Relaxed structures: amorphous SiO2/HfO2 with an oxide layer of 75% Dy and 25% Ga

Each slab has the added oxide between SiO2 below and HfO2 above. Learned potentials melted, quenched and relaxed it. DFT then relaxed only its middle, for up to 12 steps.

A slab (Dy6Ga2Hf24O108Si24), relaxed in r2SCAN:
164
Lattice="10.5 0 0 0 10.5 0 0 0 29" pbc="T T F"
O 0.076 7.246 5.13
O 2.615 6.814 5.306
O 3.907 4.44 5.711
O 7.717 6.801 5.66
O 5.443 2.107 5.797
O 6.523 4.466 5.848
O 1.752 9.341 5.772
O 5.176 6.732 5.949
Si 1.427 7.761 5.882
O 3.986 0.092 5.957
Si 3.738 6.014 6.139
Si 9.23 7.217 6.06
O 6.92 10.473 6.142
O 9.103 8.836 6.245
Si 5.208 3.607 6.274
Si 6.545 5.991 6.416
Si 5.449 0.635 6.476
Si 2.524 10.424 6.704
O 1.488 1.186 6.93
Si 8.323 10.082 6.913
O 9.348 0.839 7.115
O 10.342 3.313 7.144
O 9.539 5.99 7.104
O 1.266 7.563 7.499
Si 0.108 1.765 7.624
O 3.376 6.123 7.724
O 5.057 3.62 7.89
Si 10.142 4.735 7.924
O 5.37 0.556 8.096
O 6.45 5.825 8.066
O 2.964 9.984 8.223
O 7.96 9.428 8.339
O 1.083 5.178 8.535
Si 2.001 6.512 8.495
Si 5.653 4.68 8.954
Si 4.172 0.146 9.101
O 0.371 1.536 9.212
O 9.274 4.556 9.293
O 6.639 3.726 9.82
O 2.356 7.184 9.923
O 4.624 5.338 9.986
O 4.18 9.248 10.044
Si 8.001 9.6 9.955
O 3.713 1.32 10.105
O 1.328 9.527 10.053
Si 0.405 0.338 10.325
O 9.354 10.361 10.423
Si 2.685 8.694 10.452
O 6.729 10.447 10.556
O 7.898 8.159 10.665
Si 9.487 4.635 10.913
O 0.53 4.429 11.284
Si 6.954 3.43 11.372
O 8.551 3.423 11.528
Si 4.751 5.26 11.578
O 8.905 5.999 11.57
O 0.955 0.861 11.76
Si 6.31 0.479 12.021
O 6.248 2.093 11.956
Si 8.528 7.51 12.021
O 2.766 8.737 12.095
Dy 3.034 1.726 12.162
O 3.578 4.323 12.187
O 6.131 4.598 12.158
O 4.808 6.752 12.159
O 4.751 0.112 12.477
Ga 1.64 4.596 12.649
O 9.739 8.349 12.605
O 7.42 0.002 13.098
O 7.27 7.405 13.174
Si 3.713 9.486 13.2
Si 5.641 7.224 13.474
Dy 0.287 10.012 13.495
O 1.96 3.049 13.552
O 1.891 5.878 13.846
O 4.775 8.521 13.923
O 2.609 10.44 13.931
O 8.543 4.323 14.3
O 10.386 1.431 14.435
Dy 4.155 4.353 14.629
O 5.631 6.123 14.64
Si 7.627 0.065 14.746
O 4.141 2.151 14.828
Ga 9.182 2.771 14.854
O 8.924 9.647 15.075
O 7.685 1.665 15.195
Dy 7.854 5.967 15.32
O 6.193 10.269 15.413
Dy 1.62 2.248 15.547
Hf 1.27 6.424 15.622
O 9.883 7.031 15.581
O 2.349 7.989 15.657
Hf 5.604 1.579 16.057
O 5.77 3.746 16.067
O 2.543 4.404 16.095
O 10.334 3.503 16.213
Hf 9.241 8.671 16.982
O 7.74 7.389 17.124
O 1.278 0.759 17.244
Dy 2.608 9.459 17.216
O 4.288 0.599 17.305
O 8.256 10.286 17.588
O 7.959 4.879 17.657
O 4.51 5.64 17.747
O 0.991 5.774 17.681
O 0.665 8.559 17.663
Hf 6.02 4.146 17.991
O 6.452 2.135 18.088
Hf 9.902 4.155 18.07
Hf 2.756 4.505 18.118
O 1.29 3.227 18.652
O 4.195 3.189 18.706
O 9.346 2.427 18.79
O 2.87 8.067 18.916
Hf 7.985 0.916 19.092
Hf 0.814 1.304 19.113
Hf 7.785 6.737 19.083
O 9.395 7.907 19.103
Hf 4.534 1.258 19.182
Hf 0.824 7.162 19.195
Hf 4.486 6.951 19.316
O 6.165 7.892 19.256
O 2.682 0.46 19.618
O 6.217 5.316 19.706
O 9.775 5.47 19.662
O 9.795 0.143 19.764
O 6.151 0.236 19.766
O 2.661 5.637 19.75
O 0.95 6.694 21.346
O 4.433 6.694 21.347
O 7.943 6.688 21.344
O 0.946 1.446 21.365
O 4.437 1.446 21.364
O 7.943 1.442 21.362
O 7.944 4.16 21.548
O 0.947 9.418 21.548
O 4.443 9.419 21.548
O 7.945 9.414 21.541
O 0.945 4.164 21.558
O 4.445 4.165 21.558
Hf 2.695 0.037 21.845
Hf 6.195 0.032 21.84
Hf 9.696 0.032 21.841
Hf 2.694 5.282 21.836
Hf 6.195 5.276 21.831
Hf 9.695 5.275 21.831
Hf 7.945 2.693 22.948
Hf 0.947 7.942 22.932
Hf 4.443 7.943 22.933
Hf 7.945 7.94 22.927
Hf 0.945 2.695 22.952
Hf 4.444 2.695 22.951
O 2.694 1.399 23.327
O 6.195 1.397 23.318
O 9.694 1.395 23.32
O 2.693 6.649 23.311
O 6.193 6.647 23.298
O 9.696 6.644 23.299
O 2.695 3.844 23.371
O 6.198 3.841 23.37
O 9.691 3.84 23.369
O 2.695 9.092 23.364
O 6.197 9.088 23.359
O 9.693 9.085 23.357

A slab (Dy6Ga2Hf24O108Si24), relaxed in r2SCAN:
164
Lattice="10.5 0 0 0 10.5 0 0 0 29" pbc="T T F"
O 3.287 2.171 5.234
O 3.533 9.895 5.178
O 1.272 0.677 5.267
O 3.229 7.18 5.528
O 9.991 2.781 5.621
O 2.45 4.68 5.745
Si 2.821 0.724 5.781
O 5.011 3.895 5.922
O 9.232 0.253 5.97
Si 0.002 1.269 6.028
O 7.404 2.807 6.078
Si 3.462 3.5 6.141
Si 3.416 8.642 6.209
Si 2.376 6.126 6.439
Si 8.826 3.444 6.549
O 8.62 5.064 6.648
O 0.836 6.633 6.601
Si 6.089 3.212 6.925
O 1.993 8.897 7.005
O 4.726 8.61 7.142
O 7.237 9.408 7.096
O 6.768 6.92 7.342
Si 8.752 9.887 7.27
O 3.221 0.674 7.388
O 9.786 8.64 7.442
Si 0.744 7.982 7.531
O 0.48 1.343 7.588
O 5.498 1.942 7.748
O 3.233 3.182 7.74
Si 7.53 5.58 7.764
Si 6.188 8.374 7.76
O 6.457 4.384 7.977
O 3.021 6.167 7.954
O 9.069 2.975 8.091
Si 3.953 1.817 8.289
O 8.807 0.345 8.589
Si 9.789 1.639 8.648
O 1.071 7.543 9.054
O 8.226 5.708 9.245
Si 2.557 6.932 9.314
O 6.107 8.608 9.36
O 3.563 8.14 9.62
O 4.024 1.791 9.876
O 10.243 1.745 10.169
Si 4.875 8.623 10.41
O 2.532 5.989 10.618
O 2.02 0.582 10.803
Si 8.474 5.589 10.825
Si 3.584 0.88 11.144
O 4.528 10.053 11.054
O 9.668 4.54 11.229
O 8.853 7.104 11.315
Si 0.64 1.182 11.38
O 5.225 7.607 11.611
O 7.192 5.099 11.75
O 1.4 7.943 11.978
Si 2.1 6.474 12.107
O 0.016 10.373 12.137
O 0.805 2.572 12.264
Si 0.106 4.065 12.47
O 3.656 1.438 12.626
O 1.254 5.22 12.69
Si 8.579 7.698 12.793
O 7.466 8.815 12.917
Si 0.701 9.096 12.928
O 3.326 6.669 13.134
Si 4.771 7.402 13.147
Si 7.045 5.284 13.365
O 9.96 8.174 13.539
O 8.29 6.347 13.726
O 5.765 6.248 13.792
O 9.993 3.97 13.945
O 4.822 8.693 14.099
O 1.635 9.623 14.091
O 6.878 3.987 14.286
Dy 3.576 0.168 14.355
Hf 6.923 9.864 14.576
O 8.51 0.458 14.797
O 5.603 0.808 14.783
Dy 1.562 3.304 15.229
Dy 8.681 3.136 15.566
Dy 9.988 6.696 15.601
O 3.113 1.815 15.739
O 0.099 1.855 15.747
Dy 5.331 2.841 15.827
Ga 9.95 0.15 15.916
O 1.186 5.386 15.907
O 3.973 4.917 15.952
O 7.105 8.504 15.998
O 8.339 5.348 16.176
Dy 5.805 6.304 16.204
O 9.864 8.841 16.258
O 7.205 2.077 16.732
Hf 2.59 5.455 17.364
O 1.748 3.434 17.522
O 6.234 4.566 17.504
O 1.652 7.306 17.645
O 4.39 2.895 17.74
O 4.215 7.063 17.669
Hf 8.318 8.695 17.717
O 1.59 10.366 17.732
O 9.259 0.251 17.769
O 9.484 6.87 17.841
O 4.143 10.434 17.796
Hf 2.822 1.657 17.947
O 9.219 3.455 17.931
O 6.953 7.088 18.137
Ga 8.154 1.735 18.322
Hf 8.12 5.289 18.251
Hf 2.87 8.802 18.263
O 6.961 9.748 18.703
O 1.415 5.272 19.199
Hf 0.217 0.022 19.332
Hf 0.307 3.522 19.275
Hf 5.448 3.569 19.298
Hf 0.357 7.029 19.35
Hf 5.424 0.16 19.367
O 1.367 1.769 19.433
O 6.628 1.887 19.388
Hf 5.4 6.764 19.399
O 4.119 5.214 19.684
O 1.528 8.774 19.745
O 9.445 8.753 19.652
O 4.035 1.736 19.826
O 9.393 1.705 19.838
O 6.727 5.17 19.822
O 9.483 5.255 19.843
O 4.345 8.691 19.776
O 5.306 3.49 21.448
O 5.307 6.992 21.445
O 5.305 10.493 21.448
O 0.058 3.485 21.465
O 0.058 6.987 21.465
O 0.056 10.483 21.462
O 2.78 3.49 21.646
O 2.777 6.99 21.642
O 2.778 10.487 21.643
O 8.032 3.493 21.653
O 8.034 6.995 21.654
O 8.03 10.496 21.655
Hf 3.897 1.74 21.929
Hf 9.148 1.743 21.949
Hf 3.896 5.242 21.929
Hf 9.149 5.243 21.949
Hf 3.896 8.74 21.927
Hf 9.148 8.746 21.948
Hf 1.317 3.487 23.044
Hf 6.558 3.494 23.036
Hf 1.316 6.988 23.044
Hf 6.558 6.995 23.033
Hf 1.316 10.486 23.042
Hf 6.557 10.495 23.037
O 0.025 1.737 23.418
O 5.267 1.746 23.405
O 0.021 5.235 23.422
O 5.265 5.247 23.403
O 0.021 8.743 23.421
O 5.266 8.744 23.401
O 2.467 1.736 23.461
O 7.708 1.746 23.471
O 2.464 5.241 23.461
O 7.706 5.245 23.466
O 2.465 8.735 23.461
O 7.705 8.746 23.467

A slab (Dy6Ga2Hf24O108Si24), relaxed in r2SCAN:
164
Lattice="10.5 0 0 0 10.5 0 0 0 29" pbc="T T F"
O 6.418 1.572 5.401
O 6.151 4.342 5.426
O 4.098 6.416 5.402
O 1.29 6.825 5.446
O 9.166 7.465 5.546
O 8.534 3.008 5.574
O 7.341 9.453 5.707
O 0.769 2.7 5.973
Si 6.956 3.012 5.97
O 10.021 4.987 6.035
Si 5.498 5.743 6.034
O 6.619 6.899 5.978
O 4.811 10.078 5.966
Si 2.75 7.057 6.141
Si 6.309 0.128 6.16
Si 10.364 6.546 6.176
Si 7.791 7.989 6.261
O 2.642 0.963 6.431
Si 9.867 3.431 6.381
O 2.774 8.665 6.372
Si 3.431 10.082 6.794
Si 2.055 2.389 6.929
O 3.116 3.634 6.949
O 5.06 5.32 7.54
O 2.64 6.227 7.534
O 6.863 2.955 7.603
O 6.517 0.387 7.745
O 10.346 6.828 7.787
Si 3.524 4.917 7.893
O 8.091 8.083 7.868
O 9.66 3.035 7.956
O 3.594 10.123 8.401
O 1.585 2.335 8.487
Si 6.589 1.735 8.63
O 10.08 0.364 8.662
Si 9.029 7.041 8.707
Si 0.036 1.919 8.881
O 8.13 5.674 8.881
O 5.079 1.916 9.245
O 3.363 4.597 9.447
O 1.414 9.359 9.577
Si 10.332 9.558 9.731
O 9.583 8.138 9.796
Si 2.928 9.812 9.822
O 7.529 2.034 9.958
Dy 9.111 4.415 10.319
O 10.249 2.236 10.502
O 3.087 0.709 10.63
Si 4.411 1.608 10.706
O 3.646 8.741 10.763
Si 3.886 4.502 10.97
O 0.363 5.34 10.967
O 5.377 5.12 11.067
O 9.952 10.202 11.141
O 3.94 2.95 11.418
O 5.69 0.962 11.542
Si 7.015 1.892 11.552
Si 9.928 1.146 11.791
O 8.001 5.363 11.795
O 2.863 5.16 11.997
O 1.783 7.419 11.963
Si 1.363 5.856 12.108
Si 6.536 4.922 12.208
Si 3.093 8.319 12.249
O 8.382 1.416 12.289
O 6.661 3.256 12.344
O 4.422 7.681 12.907
O 0.423 1.153 13.027
O 7.122 8.248 13.238
O 2.544 9.467 13.271
O 6.059 5.756 13.515
O 0.925 5.53 13.642
Si 5.831 7.372 13.709
O 9.904 8.752 13.693
Ga 0.816 9.82 13.948
Si 8.362 8.732 14.315
O 9.356 3.221 14.602
O 3.249 3.514 14.83
O 8.015 10.241 14.776
Dy 7.716 1.896 14.856
O 4.807 0.699 14.971
Dy 0.874 2.345 14.962
Hf 2.453 5.382 15.146
O 5.38 7.703 15.207
Dy 9.473 5.41 15.323
O 6.199 3.355 15.415
O 8.31 7.454 15.376
Dy 3.837 9.33 15.421
O 1.345 0.235 15.453
Ga 4.58 2.412 15.465
O 2.102 7.333 15.532
O 0.941 4.308 15.791
O 7.977 5.256 16.945
O 7.761 1.917 17.112
Dy 6.732 7.345 17.051
O 0.013 2.124 17.226
O 2.641 5.434 17.221
O 2.464 2.166 17.272
O 5.349 5.495 17.308
O 10.482 5.863 17.33
O 2.63 9.231 17.277
O 5.202 9.302 17.273
O 5.15 2.095 17.357
O 0.103 9.095 17.418
O 7.796 9.275 17.393
Hf 6.533 3.843 17.498
Hf 1.37 7.464 17.539
Hf 1.318 0.342 17.646
Hf 6.601 0.304 17.781
Hf 1.358 3.844 17.808
Hf 9.148 2.08 18.831
Hf 3.86 2.122 18.929
Hf 4.069 5.64 18.853
Hf 9.139 5.616 18.853
O 2.797 7.334 18.94
O 8.07 7.257 18.895
Hf 9.167 9.043 18.873
Hf 3.981 9.082 18.898
O 8.022 3.792 18.98
O 2.772 0.38 19.104
O 8.016 0.423 19.234
O 2.809 3.884 19.2
O 0.06 0.415 19.276
O 5.342 3.833 19.288
O 0.034 3.86 19.308
O 0.085 7.371 19.347
O 5.274 7.385 19.282
O 5.307 0.362 19.355
O 4.169 2.116 20.987
O 9.419 2.115 20.989
O 4.169 5.618 20.987
O 9.419 5.616 20.989
O 4.17 9.116 20.986
O 9.419 9.114 20.988
O 1.446 2.113 21.189
O 6.698 2.115 21.185
O 1.447 5.612 21.187
O 6.698 5.614 21.184
O 1.447 9.113 21.186
O 6.697 9.115 21.183
Hf 0.336 0.361 21.474
Hf 5.586 0.366 21.471
Hf 0.335 3.862 21.475
Hf 5.586 3.865 21.47
Hf 0.334 7.362 21.474
Hf 5.585 7.365 21.469
Hf 2.922 2.112 22.574
Hf 8.171 2.113 22.574
Hf 2.922 5.612 22.574
Hf 8.172 5.614 22.574
Hf 2.923 9.111 22.573
Hf 8.171 9.114 22.573
O 4.219 0.364 22.943
O 9.468 0.363 22.947
O 4.218 3.864 22.942
O 9.467 3.865 22.948
O 4.219 7.365 22.945
O 9.468 7.365 22.948
O 1.777 0.361 22.999
O 7.026 0.365 22.996
O 1.777 3.862 23.002
O 7.026 3.866 22.997
O 1.778 7.362 22.999
O 7.027 7.365 22.996

A slab (Dy6Ga2Hf24O108Si24), relaxed in r2SCAN:
164
Lattice="10.5 0 0 0 10.5 0 0 0 29" pbc="T T F"
O 5.259 4.156 5.242
O 2.559 4.74 5.172
O 4.433 6.752 5.186
O 10.474 4.151 5.509
Si 4.066 5.213 5.62
O 2.59 8.597 5.619
O 5.955 1.586 5.727
O 5.133 9.379 5.682
O 7.864 3.404 5.92
O 10.284 9.016 5.897
Si 4.122 8.143 6.025
Si 6.244 3.152 6.106
Si 1.242 4.993 6.124
O 0.971 6.608 6.155
O 7.634 10.082 6.183
Si 6.064 0.06 6.34
Si 1.165 8.214 6.326
Si 9.262 3.897 6.584
Si 8.955 9.348 6.822
O 3.843 5.244 7.219
O 9.126 5.378 7.226
O 8.441 7.936 7.396
O 4.256 7.725 7.623
O 5.896 3.523 7.652
O 1.379 4.453 7.675
O 5.434 0.229 7.84
O 9.848 2.943 7.799
O 1.408 8.662 7.859
O 6.817 6.023 8
O 9.446 10.3 8.036
Si 8.358 6.497 8.076
Si 3.867 6.323 8.413
Si 6.134 4.733 8.713
Si 0.545 3.571 8.773
Si 4.725 0.051 9.283
O 1.73 2.583 9.277
Si 2.148 8.622 9.263
O 3.381 9.634 9.306
O 4.798 5.485 9.414
O 2.748 7.018 9.492
O 8.968 6.516 9.55
Si 9.901 10.064 9.645
O 4.21 1.53 9.753
O 6.872 4.18 10.021
O 10.378 4.353 9.976
O 10.198 1.119 10.127
O 0.907 9.211 10.151
O 5.802 9.822 10.24
Si 2.922 2.304 10.364
O 8.986 9.251 10.638
Si 9.671 5.609 10.72
O 3.282 3.656 11.119
O 2.124 1.187 11.326
Si 0.491 1.514 11.483
O 0.271 6.446 11.508
Si 6.934 4.692 11.604
O 8.471 5.201 11.732
Dy 3.619 5.617 11.733
Si 5.928 9.998 11.857
O 6.72 0.907 12.014
O 5.714 5.662 11.976
O 0.367 2.849 12.31
Dy 10.19 8.336 12.307
O 0.045 0.254 12.49
O 4.448 10 12.451
O 6.811 3.439 12.6
O 6.819 8.885 12.633
Si 6.965 1.975 13.18
O 1.785 8.454 13.215
Dy 2.612 10.475 13.284
O 2.684 5.529 13.735
O 8.519 7.299 13.729
Si 9.637 0.678 13.831
O 8.481 1.784 13.752
O 3.184 2.19 13.801
Si 7.641 8.644 14.01
Dy 1.4 3.608 14.149
O 8.907 9.747 14.069
O 5.901 1.734 14.368
Ga 2.209 7.199 14.549
O 0.388 1.204 14.697
Si 4.354 1.843 14.867
O 3.88 0.266 15.217
O 10.146 4.377 15.335
O 6.62 8.836 15.269
Hf 8.972 6.092 15.425
O 0.601 6.977 15.369
O 3.897 7.673 15.451
O 7.143 5.47 15.793
Ga 4.804 9.267 15.872
O 4.363 2.968 16.019
O 1.701 2.895 16.312
O 8.836 7.954 16.277
Dy 5.074 5.784 16.362
O 0.863 9.554 16.37
Hf 0.826 0.971 16.684
O 9.781 2.103 17.221
Hf 0.067 3.94 17.332
Hf 0.277 7.88 17.304
Hf 7.418 8.804 17.438
O 5.648 9.996 17.352
O 9.754 5.875 17.456
O 5.907 7.273 17.692
O 1.873 6.762 17.828
O 2.402 0.952 17.939
Hf 3.533 2.831 17.868
O 8.532 10.48 17.922
O 3.971 4.765 18.022
O 5.461 2.069 18.288
Dy 7.761 2.205 18.266
O 1.621 3.816 18.693
O 8.894 3.989 18.77
O 8.992 7.979 18.773
O 0.696 9.095 19.04
Hf 2.227 5.632 19.345
Hf 5.446 0.317 19.41
Hf 8.978 5.896 19.454
O 6.794 9.139 19.505
O 4.018 9.23 19.505
Hf 5.464 7.599 19.617
Hf 2.208 10.315 19.635
Hf 9.331 9.894 19.68
O 0.268 0.826 20.034
O 7.34 1.133 20.042
O 3.716 1.278 20.076
O 0.345 6.254 20.058
O 7.151 6.46 20.078
O 3.827 6.553 20.108
O 2.037 5.151 21.706
O 5.538 5.151 21.707
O 9.039 5.15 21.705
O 2.038 10.399 21.708
O 5.537 10.4 21.708
O 9.04 10.4 21.709
O 2.038 2.425 21.9
O 5.538 2.426 21.902
O 9.036 2.426 21.9
O 2.037 7.677 21.898
O 5.538 7.677 21.901
O 9.037 7.676 21.9
Hf 0.286 1.311 22.19
Hf 3.787 1.31 22.191
Hf 7.287 1.311 22.191
Hf 0.287 6.561 22.189
Hf 3.787 6.562 22.189
Hf 7.287 6.562 22.189
Hf 2.038 3.897 23.289
Hf 5.538 3.897 23.29
Hf 9.038 3.897 23.29
Hf 2.038 9.146 23.291
Hf 5.539 9.147 23.291
Hf 9.039 9.147 23.291
O 0.287 2.75 23.713
O 3.788 2.75 23.716
O 7.287 2.749 23.718
O 0.287 5.191 23.663
O 3.787 5.191 23.663
O 7.289 5.19 23.663
O 0.288 7.999 23.714
O 3.787 7.999 23.715
O 7.288 7.998 23.717
O 0.288 10.441 23.665
O 3.788 10.441 23.666
O 7.287 10.44 23.665

A slab (Dy6Ga2Hf24O108Si24), relaxed in r2SCAN:
164
Lattice="10.5 0 0 0 10.5 0 0 0 29" pbc="T T F"
O 8.712 0.802 5.251
O 3.571 0.845 5.418
O 0.924 1.578 5.365
O 3.072 6.178 5.407
O 9.361 3.34 5.493
O 2.744 3.464 5.507
O 6.132 10.405 5.649
O 8.337 8.736 5.692
Si 9.87 1.815 5.83
O 0.664 5.128 5.814
Si 2.43 1.911 5.935
O 8.807 6.131 5.902
O 4.128 8.732 5.877
Si 7.721 10.218 5.994
Si 2.249 4.91 6.055
Si 9.651 4.77 6.237
Si 4.583 10.281 6.176
Si 3.612 7.319 6.463
Si 8.448 7.494 6.733
O 4.711 6.505 7.341
O 9.931 1.533 7.434
O 7.008 7.413 7.426
O 2.352 7.602 7.473
O 2.51 1.845 7.562
O 7.852 10.403 7.607
O 2.392 4.998 7.68
O 4.439 0.126 7.779
O 9.295 4.494 7.809
O 9.434 7.773 8.011
O 7.606 2.42 8.103
O 6.715 4.896 8.191
Si 6.062 6.389 8.201
Si 8.604 1.15 8.288
Si 2.115 6.365 8.511
Si 3.667 1.329 8.58
Si 7.96 3.932 8.562
O 4.771 2.489 8.957
O 0.727 6.655 9.3
Si 10.065 7.773 9.476
O 5.886 6.822 9.736
O 3.026 0.459 9.763
O 8.848 0.81 9.837
O 3.144 6.258 9.77
O 0 9.257 10.013
O 8.489 3.984 10.106
O 0.737 1.344 10.512
O 8.937 7.231 10.507
Si 4.813 2.613 10.626
Si 10.081 0.199 10.691
O 5.295 9.115 10.906
Si 2.246 1.101 11.01
O 5.547 1.264 11.144
Si 5.596 7.553 11.117
O 5.406 3.949 11.235
O 3.256 2.41 11.292
Si 2.882 6.37 11.36
Si 8.945 4.077 11.648
O 1.927 7.53 11.861
Si 5.709 10.34 11.931
O 0.018 4.207 11.975
O 2.533 4.925 12.017
O 4.385 6.824 11.975
Si 8.42 7.059 12.019
O 6.823 7.358 12.152
O 9.765 0.122 12.271
O 2.259 0.23 12.336
O 8.293 5.447 12.297
O 8.034 3.063 12.493
O 7.172 10.25 12.498
Si 1.355 4.253 12.92
Dy 6.294 4.526 13.063
O 9.317 7.71 13.128
Dy 2.917 8.806 13.25
O 4.653 10.246 13.155
O 1.595 2.748 13.482
Ga 9.928 9.334 13.566
Dy 7.916 1.295 13.74
Dy 3.52 1.656 13.651
O 5.641 2.561 13.919
O 1.413 5.044 14.361
O 1.028 9.188 14.389
O 9.547 2.771 14.914
O 8.832 10.051 14.872
O 5.141 5.146 15.089
O 2.932 7.541 15.209
O 3.067 0.228 15.335
O 3.372 3.256 15.522
Dy 1.058 3.218 15.685
O 7.544 4.419 15.683
Hf 3.131 5.649 15.683
O 7.3 1.944 15.937
Hf 5.413 3.079 15.891
O 7.237 7.402 15.878
Si 8.458 3.091 16.068
O 6.02 9.998 16.142
Hf 1.793 9.209 16.22
Hf 7.731 9.219 16.262
Ga 4.432 0.147 16.584
Hf 6.443 5.878 16.775
O 1.553 5.033 16.947
O 0.532 10.445 17.117
O 4.322 6.12 17.306
O 4.78 1.772 17.415
O 9.343 3.043 17.45
O 0.777 7.922 17.497
O 5.924 3.987 17.609
O 3.509 9.404 17.586
O 9.057 5.901 17.867
O 8.381 9.348 18.17
Hf 0.579 6.127 18.375
O 6.492 6.457 18.776
Hf 10.493 9.492 18.787
O 7.335 1.589 19.065
Hf 5.679 2.718 19.121
Hf 4.22 6.117 19.333
O 2.306 6.33 19.284
Hf 9.025 2.702 19.428
Hf 8.22 5.866 19.595
Hf 3.603 9.683 19.571
O 1.724 9.965 19.572
O 7.458 3.989 19.701
O 9.666 0.709 19.92
O 10.047 4.456 19.933
O 9.966 7.637 19.888
Dy 7.421 10.166 19.873
O 4.979 0.661 19.954
O 4.7 4.271 20.014
O 4.656 7.995 20.016
O 3.459 2.548 21.663
O 8.713 2.567 21.662
O 3.464 6.037 21.669
O 8.716 6.066 21.661
O 3.458 9.561 21.672
O 8.711 9.555 21.67
O 0.736 2.559 21.864
O 5.988 2.557 21.85
O 0.743 6.06 21.861
O 5.989 6.054 21.852
O 0.737 9.557 21.877
O 5.983 9.558 21.866
Hf 4.868 4.304 22.147
Hf 10.124 4.312 22.148
Hf 4.867 0.809 22.153
Hf 10.124 0.809 22.155
Hf 4.875 7.803 22.15
Hf 10.124 7.807 22.16
Hf 7.452 2.562 23.243
Hf 7.457 6.057 23.243
Hf 2.208 2.555 23.252
Hf 2.207 6.051 23.254
Hf 2.208 9.555 23.26
Hf 7.455 9.559 23.251
O 3.498 0.808 23.629
O 8.744 0.816 23.617
O 3.497 4.295 23.623
O 8.744 4.316 23.614
O 3.499 7.799 23.617
O 8.747 7.808 23.626
O 1.057 0.81 23.685
O 6.305 0.815 23.676
O 1.054 4.31 23.681
O 6.303 4.308 23.672
O 1.059 7.802 23.69
O 6.308 7.805 23.674

A slab (Dy6Ga2Hf24O108Si24), relaxed in r2SCAN:
164
Lattice="10.5 0 0 0 10.5 0 0 0 29" pbc="T T F"
O 4.519 5.859 5.282
O 6.736 7.377 5.421
O 4.384 8.617 5.384
O 4.951 3.143 5.617
O 5.227 0.574 5.819
O 8.844 5.83 5.76
Si 5.155 7.275 5.805
O 8.979 3.137 5.958
O 2.621 10.382 6.071
O 0.638 4.596 6.216
Si 4.517 4.554 6.273
Si 4.161 9.939 6.291
Si 8.043 7.101 6.356
O 9.036 8.365 6.418
O 8.569 0.456 6.465
O 1.422 2.11 6.526
Si 9.541 4.578 6.475
Si 5.426 1.963 6.634
Si 8.461 1.982 6.98
O 3.075 4.313 6.967
Si 1.598 0.597 7.107
Si 1.624 3.633 7.08
O 6.899 2.22 7.199
Si 9.264 9.726 7.255
O 0.322 10.137 7.299
O 5.689 4.797 7.38
O 5.017 7.252 7.432
O 7.51 6.721 7.854
O 4.37 9.854 7.93
O 4.508 1.939 7.988
O 9.303 4.631 8.109
Si 6.006 6.187 8.152
O 9.339 2.092 8.362
O 2.257 0.732 8.585
O 1.1 3.578 8.633
O 8.564 9.489 8.722
Si 3.866 0.668 8.771
Si 10.008 3.449 8.994
O 5.725 6.218 9.716
O 4.279 0.462 10.348
Si 8.44 9.825 10.288
O 6.836 10.111 10.528
O 9.742 3.536 10.589
O 9.23 0.611 10.748
O 4.568 4.331 11.045
Si 4.878 5.912 11.047
O 3.474 6.712 11.101
O 8.936 8.501 11.067
Si 5.754 0.527 11.249
O 10.034 6.097 11.18
O 5.98 2.131 11.294
O 1.075 8.05 11.457
Si 9.668 4.69 11.797
Si 10.034 7.611 11.843
Si 4.951 3.15 12.089
Si 2.487 7.54 12.107
Dy 9.884 1.719 12.344
O 8.144 4.685 12.32
O 5.879 6.209 12.313
Dy 3.061 0.361 12.495
O 3.592 2.492 12.606
O 5.354 0.029 12.723
O 3.276 8.762 12.723
O 0.805 0.112 12.883
O 0.162 3.986 12.88
Si 6.815 5.125 13.13
O 5.85 3.82 13.29
O 2.01 6.534 13.338
O 9.617 7.522 13.382
O 8.429 1.784 13.79
Dy 1.555 4.369 14.55
Si 1.006 10.309 14.49
O 2.349 0.761 14.625
O 7.173 5.774 14.553
Si 1.875 7.23 14.891
O 1.31 8.756 14.901
Dy 6.055 10.122 14.897
O 10.326 0.419 15.337
O 5.027 1.595 15.298
Dy 8.922 6.945 15.344
O 0.7 6.205 15.43
O 3.313 6.835 15.458
Hf 8.929 1.819 15.668
O 7.045 8.285 15.712
O 0.213 3.332 15.8
O 4.546 4.118 15.836
Dy 5.393 6.494 15.814
O 7.24 3.286 15.915
Si 5.656 2.914 15.95
O 4.183 9.709 15.967
O 7.651 0.404 16.215
Ga 3.329 0.885 16.154
O 2.887 2.317 17.315
O 9.075 5.138 17.447
O 9.027 7.739 17.412
O 5.657 2.596 17.647
O 2.146 4.889 17.612
O 5.296 7.66 17.598
O 2.196 10.463 17.612
O 9.121 2.533 17.748
O 5.816 5.179 17.682
Hf 7.713 9.354 17.689
Hf 0.275 4.027 17.783
O 2.114 7.97 17.823
O 5.791 10.171 17.916
O 9.625 10.157 17.89
Hf 3.958 4.03 17.973
Hf 3.958 9.191 18.005
Hf 7.477 3.974 18.075
Ga 0.761 9.328 18.331
Hf 9.148 6.686 19.124
Hf 2.347 1.392 19.193
Hf 2.125 6.533 19.189
Hf 5.711 6.63 19.249
O 7.651 0.275 19.332
Hf 5.827 1.21 19.251
Hf 9.443 1.184 19.284
O 0.342 5.505 19.269
O 0.601 2.777 19.412
O 3.924 5.523 19.364
O 3.982 0.237 19.459
O 7.511 5.485 19.475
O 7.428 8.062 19.506
O 0.348 8.01 19.645
O 0.716 0.238 19.684
O 3.94 2.83 19.654
O 7.344 2.79 19.683
O 3.998 8.012 19.713
O 2.228 1.655 21.323
O 5.721 1.653 21.325
O 9.215 1.653 21.326
O 2.225 6.911 21.299
O 5.718 6.906 21.303
O 9.217 6.908 21.3
O 2.225 4.181 21.509
O 5.72 4.179 21.519
O 9.221 4.178 21.514
O 2.227 9.438 21.497
O 5.73 9.436 21.5
O 9.225 9.436 21.498
Hf 0.473 3.067 21.806
Hf 3.972 3.064 21.811
Hf 7.47 3.065 21.812
Hf 0.476 8.321 21.777
Hf 3.977 8.319 21.779
Hf 7.475 8.318 21.781
Hf 2.228 0.397 22.901
Hf 5.728 0.397 22.904
Hf 9.225 0.397 22.903
Hf 2.224 5.66 22.888
Hf 5.721 5.66 22.895
Hf 9.222 5.659 22.89
O 0.472 6.951 23.249
O 0.474 1.692 23.276
O 3.974 1.691 23.285
O 7.47 1.693 23.286
O 0.475 4.512 23.324
O 3.969 4.509 23.331
O 7.473 4.512 23.329
O 3.97 6.951 23.256
O 7.47 6.952 23.258
O 0.477 9.749 23.315
O 3.978 9.747 23.315
O 7.479 9.748 23.32
